Relaxed structures from a DFT study of SiCH3 adsorbed on Si-terminated tetragonal MoSi2(112)

They can include metastable forms and reference structures, such as a clean host or a free molecule. Learned potentials proposed many of the starting structures, and made any amorphous part.

A slab (CH3Mo24Si61), relaxed in rev-vdW-DF2 with the first 48 atoms held:
89
Lattice="12.8556 0 0 -3.222 9.6417 0 0 0 25" pbc="T T F"
Si 3.178 3.18 6
Si 9.606 3.18 6
Si -0.039 6.394 6
Si 6.389 6.394 6
Si 3.172 9.608 6
Si 9.6 9.608 6
Si 5.609 2.397 6.673
Si 12.036 2.397 6.673
Si 2.392 5.611 6.673
Si 8.82 5.611 6.673
Si -0.825 8.825 6.673
Si 5.603 8.825 6.673
Mo 1.581 1.583 7.321
Mo 8.009 1.583 7.321
Mo 4.793 4.797 7.321
Mo 11.22 4.797 7.321
Mo 1.576 8.011 7.321
Mo 8.004 8.011 7.321
Si 3.982 0.769 7.968
Si 10.41 0.769 7.968
Si 0.765 3.983 7.968
Si 7.193 3.983 7.968
Si 3.977 7.197 7.968
Si 10.404 7.197 7.968
Si 3.196 3.199 8.641
Si 9.624 3.199 8.641
Si -0.02 6.413 8.641
Si 6.407 6.413 8.641
Si 3.191 9.627 8.641
Si 9.619 9.627 8.641
Mo 5.597 2.385 9.289
Mo 12.024 2.385 9.289
Mo 2.38 5.599 9.289
Mo 8.808 5.599 9.289
Mo -0.836 8.813 9.289
Mo 5.591 8.813 9.289
Si 1.57 1.571 9.937
Si 7.997 1.571 9.937
Si 4.781 4.785 9.937
Si 11.209 4.785 9.937
Si 1.564 7.999 9.937
Si 7.992 7.999 9.937
Si 4 0.787 10.609
Si 10.428 0.787 10.609
Si 0.784 4.001 10.609
Si 7.212 4.001 10.609
Si 3.995 7.215 10.609
Si 10.423 7.215 10.609
Mo 3.184 3.191 11.27
Mo 9.614 3.188 11.267
Mo -0.034 6.405 11.269
Mo 6.412 6.407 11.281
Mo 3.183 9.627 11.28
Mo 9.613 9.611 11.292
Si 5.618 2.396 11.859
Si 12.02 2.408 11.865
Si 2.389 5.617 11.856
Si 8.822 5.595 11.875
Si -0.83 8.831 11.868
Si 5.599 8.814 11.904
Si 8.043 7.976 12.512
Si 1.607 1.597 12.688
Si 8.007 1.593 12.7
Si 4.773 4.787 12.705
Si 11.224 4.773 12.722
Si 1.562 7.989 12.709
Mo 4.015 0.825 13.18
Mo 10.468 0.778 13.162
Mo 0.811 4.045 13.173
Mo 7.244 4.029 13.187
Mo -2.408 7.232 13.174
Mo 4.004 7.227 13.158
Si 9.659 3.099 13.882
Si 3.164 3.204 13.873
Si -0.02 6.377 13.871
Si 6.368 6.397 13.876
Si 3.081 9.622 13.858
Si 9.649 9.588 13.897
Si -0.536 2.3 14.346
Si 5.541 2.623 14.35
Si 9.162 5.413 14.361
Si 2.495 5.656 14.36
Si -0.592 8.735 14.366
Si 5.326 9.145 14.425
Si 7.535 8.419 14.904
C 8.064 8.212 16.707
H 9.059 7.753 16.771
H 7.334 7.576 17.229
H 8.086 9.202 17.186

A slab (CH3Mo24Si61), relaxed in rev-vdW-DF2 with the first 48 atoms held:
89
Lattice="12.8556 0 0 -3.222 9.6417 0 0 0 25" pbc="T T F"
Si 3.178 3.18 6
Si 9.606 3.18 6
Si -0.039 6.394 6
Si 6.389 6.394 6
Si 3.172 9.608 6
Si 9.6 9.608 6
Si 5.609 2.397 6.673
Si 12.036 2.397 6.673
Si 2.392 5.611 6.673
Si 8.82 5.611 6.673
Si -0.825 8.825 6.673
Si 5.603 8.825 6.673
Mo 1.581 1.583 7.321
Mo 8.009 1.583 7.321
Mo 4.793 4.797 7.321
Mo 11.22 4.797 7.321
Mo 1.576 8.011 7.321
Mo 8.004 8.011 7.321
Si 3.982 0.769 7.968
Si 10.41 0.769 7.968
Si 0.765 3.983 7.968
Si 7.193 3.983 7.968
Si 3.977 7.197 7.968
Si 10.404 7.197 7.968
Si 3.196 3.199 8.641
Si 9.624 3.199 8.641
Si -0.02 6.413 8.641
Si 6.407 6.413 8.641
Si 3.191 9.627 8.641
Si 9.619 9.627 8.641
Mo 5.597 2.385 9.289
Mo 12.024 2.385 9.289
Mo 2.38 5.599 9.289
Mo 8.808 5.599 9.289
Mo -0.836 8.813 9.289
Mo 5.591 8.813 9.289
Si 1.57 1.571 9.937
Si 7.997 1.571 9.937
Si 4.781 4.785 9.937
Si 11.209 4.785 9.937
Si 1.564 7.999 9.937
Si 7.992 7.999 9.937
Si 4 0.787 10.609
Si 10.428 0.787 10.609
Si 0.784 4.001 10.609
Si 7.212 4.001 10.609
Si 3.995 7.215 10.609
Si 10.423 7.215 10.609
Mo 3.183 3.194 11.27
Mo 9.623 3.191 11.273
Mo -0.027 6.402 11.254
Mo 6.415 6.396 11.328
Mo 3.175 9.623 11.252
Mo 9.606 9.617 11.267
Si 5.609 2.388 11.832
Si -0.824 8.834 11.844
Si 12.033 2.392 11.854
Si 2.391 5.609 11.856
Si 5.613 8.826 11.86
Si 8.811 5.61 11.966
Si -1.597 4.804 12.61
Si 1.576 1.572 12.72
Si 7.986 1.588 12.699
Si 4.774 4.82 12.721
Si 1.549 8.009 12.716
Si 8.031 8.018 12.726
Mo 4.011 0.808 13.177
Mo 10.451 0.812 13.173
Mo 0.795 4.03 13.181
Mo 7.228 3.978 13.199
Mo -2.381 7.236 13.161
Mo 3.978 7.256 13.151
Si 6.344 0.005 13.842
Si 9.612 3.143 13.863
Si 3.14 3.24 13.865
Si -0.055 6.401 13.855
Si 6.27 6.581 13.895
Si 9.617 9.581 13.868
Si -0.637 2.318 14.337
Si 5.479 2.601 14.283
Si -0.771 8.864 14.324
Si 2.317 5.824 14.357
Si 5.427 9.134 14.354
Si 9.34 5.429 14.545
Si 7.239 5.186 15.432
H 5.42 4.913 17.093
C 6.51 5.041 17.161
H 6.941 4.168 17.672
H 6.731 5.942 17.749

A slab (CH3Mo24Si61), relaxed in rev-vdW-DF2 with the first 48 atoms held:
89
Lattice="12.8556 0 0 -3.222 9.6417 0 0 0 25" pbc="T T F"
Si 3.178 3.18 6
Si 9.606 3.18 6
Si -0.039 6.394 6
Si 6.389 6.394 6
Si 3.172 9.608 6
Si 9.6 9.608 6
Si 5.609 2.397 6.673
Si 12.036 2.397 6.673
Si 2.392 5.611 6.673
Si 8.82 5.611 6.673
Si -0.825 8.825 6.673
Si 5.603 8.825 6.673
Mo 1.581 1.583 7.321
Mo 8.009 1.583 7.321
Mo 4.793 4.797 7.321
Mo 11.22 4.797 7.321
Mo 1.576 8.011 7.321
Mo 8.004 8.011 7.321
Si 3.982 0.769 7.968
Si 10.41 0.769 7.968
Si 0.765 3.983 7.968
Si 7.193 3.983 7.968
Si 3.977 7.197 7.968
Si 10.404 7.197 7.968
Si 3.196 3.199 8.641
Si 9.624 3.199 8.641
Si -0.02 6.413 8.641
Si 6.407 6.413 8.641
Si 3.191 9.627 8.641
Si 9.619 9.627 8.641
Mo 5.597 2.385 9.289
Mo 12.024 2.385 9.289
Mo 2.38 5.599 9.289
Mo 8.808 5.599 9.289
Mo -0.836 8.813 9.289
Mo 5.591 8.813 9.289
Si 1.57 1.571 9.937
Si 7.997 1.571 9.937
Si 4.781 4.785 9.937
Si 11.209 4.785 9.937
Si 1.564 7.999 9.937
Si 7.992 7.999 9.937
Si 4 0.787 10.609
Si 10.428 0.787 10.609
Si 0.784 4.001 10.609
Si 7.212 4.001 10.609
Si 3.995 7.215 10.609
Si 10.423 7.215 10.609
Mo 3.181 3.193 11.265
Mo 9.624 3.189 11.281
Mo -0.028 6.4 11.271
Mo 6.41 6.414 11.28
Mo 3.181 9.617 11.262
Mo 9.608 9.619 11.29
Si 5.612 2.395 11.857
Si 12.035 2.399 11.874
Si 2.394 5.613 11.857
Si 8.813 5.6 11.905
Si -0.819 8.82 11.866
Si 5.593 8.821 11.872
Si 7.98 8.045 12.5
Si 1.606 1.601 12.705
Si 7.977 1.571 12.707
Si 4.769 4.783 12.716
Si 11.228 4.799 12.709
Si 1.573 8.002 12.729
Mo 4.031 0.821 13.172
Mo 10.457 0.795 13.178
Mo 0.8 4.033 13.18
Mo 7.231 4.009 13.162
Mo 4.034 7.235 13.183
Mo 10.426 7.253 13.173
Si 6.341 0.008 13.863
Si 9.616 3.088 13.857
Si 3.162 3.216 13.87
Si -0.039 6.415 13.878
Si 6.391 6.362 13.871
Si -3.199 9.625 13.883
Si -0.647 2.364 14.387
Si 5.538 2.62 14.357
Si 9.143 5.345 14.437
Si 2.401 5.739 14.354
Si -0.706 8.868 14.367
Si 5.425 9.12 14.368
Si 8.384 7.561 14.893
C 8.221 8.087 16.701
H 7.861 9.121 16.78
H 7.516 7.415 17.212
H 9.208 8.004 17.181

A slab (CH3Mo24Si61), relaxed in rev-vdW-DF2 with the first 48 atoms held:
89
Lattice="12.8556 0 0 -3.222 9.6417 0 0 0 25" pbc="T T F"
Si 3.178 3.18 6
Si 9.606 3.18 6
Si -0.039 6.394 6
Si 6.389 6.394 6
Si 3.172 9.608 6
Si 9.6 9.608 6
Si 5.609 2.397 6.673
Si 12.036 2.397 6.673
Si 2.392 5.611 6.673
Si 8.82 5.611 6.673
Si -0.825 8.825 6.673
Si 5.603 8.825 6.673
Mo 1.581 1.583 7.321
Mo 8.009 1.583 7.321
Mo 4.793 4.797 7.321
Mo 11.22 4.797 7.321
Mo 1.576 8.011 7.321
Mo 8.004 8.011 7.321
Si 3.982 0.769 7.968
Si 10.41 0.769 7.968
Si 0.765 3.983 7.968
Si 7.193 3.983 7.968
Si 3.977 7.197 7.968
Si 10.404 7.197 7.968
Si 3.196 3.199 8.641
Si 9.624 3.199 8.641
Si -0.02 6.413 8.641
Si 6.407 6.413 8.641
Si 3.191 9.627 8.641
Si 9.619 9.627 8.641
Mo 5.597 2.385 9.289
Mo 12.024 2.385 9.289
Mo 2.38 5.599 9.289
Mo 8.808 5.599 9.289
Mo -0.836 8.813 9.289
Mo 5.591 8.813 9.289
Si 1.57 1.571 9.937
Si 7.997 1.571 9.937
Si 4.781 4.785 9.937
Si 11.209 4.785 9.937
Si 1.564 7.999 9.937
Si 7.992 7.999 9.937
Si 4 0.787 10.609
Si 10.428 0.787 10.609
Si 0.784 4.001 10.609
Si 7.212 4.001 10.609
Si 3.995 7.215 10.609
Si 10.423 7.215 10.609
Mo 3.195 3.19 11.273
Mo 9.611 3.194 11.27
Mo -0.013 6.396 11.328
Mo 6.4 6.402 11.255
Mo 3.178 9.616 11.267
Mo 9.603 9.623 11.253
Si 12.037 2.388 11.832
Si 5.604 8.834 11.844
Si 5.605 2.392 11.854
Si 8.819 5.609 11.857
Si -0.814 8.826 11.86
Si 2.383 5.61 11.966
Si 4.83 4.804 12.61
Si 1.558 1.588 12.699
Si 8.004 1.572 12.72
Si 11.202 4.82 12.721
Si 1.603 8.018 12.726
Si 7.977 8.009 12.715
Mo 4.024 0.812 13.173
Mo 10.438 0.808 13.177
Mo 0.801 3.978 13.198
Mo 7.223 4.03 13.181
Mo 4.046 7.235 13.161
Mo 10.406 7.255 13.152
Si 12.771 0.005 13.842
Si 3.183 3.143 13.863
Si 9.568 3.24 13.865
Si 6.373 6.401 13.855
Si -0.157 6.58 13.897
Si 3.19 9.581 13.868
Si 5.791 2.318 14.337
Si 11.906 2.602 14.282
Si 5.657 8.863 14.324
Si 8.745 5.824 14.357
Si -1 9.134 14.354
Si 2.913 5.428 14.545
Si 0.813 5.184 15.432
H -1.012 4.938 17.092
C 0.082 5.026 17.16
H 0.484 4.127 17.65
H 0.336 5.906 17.767
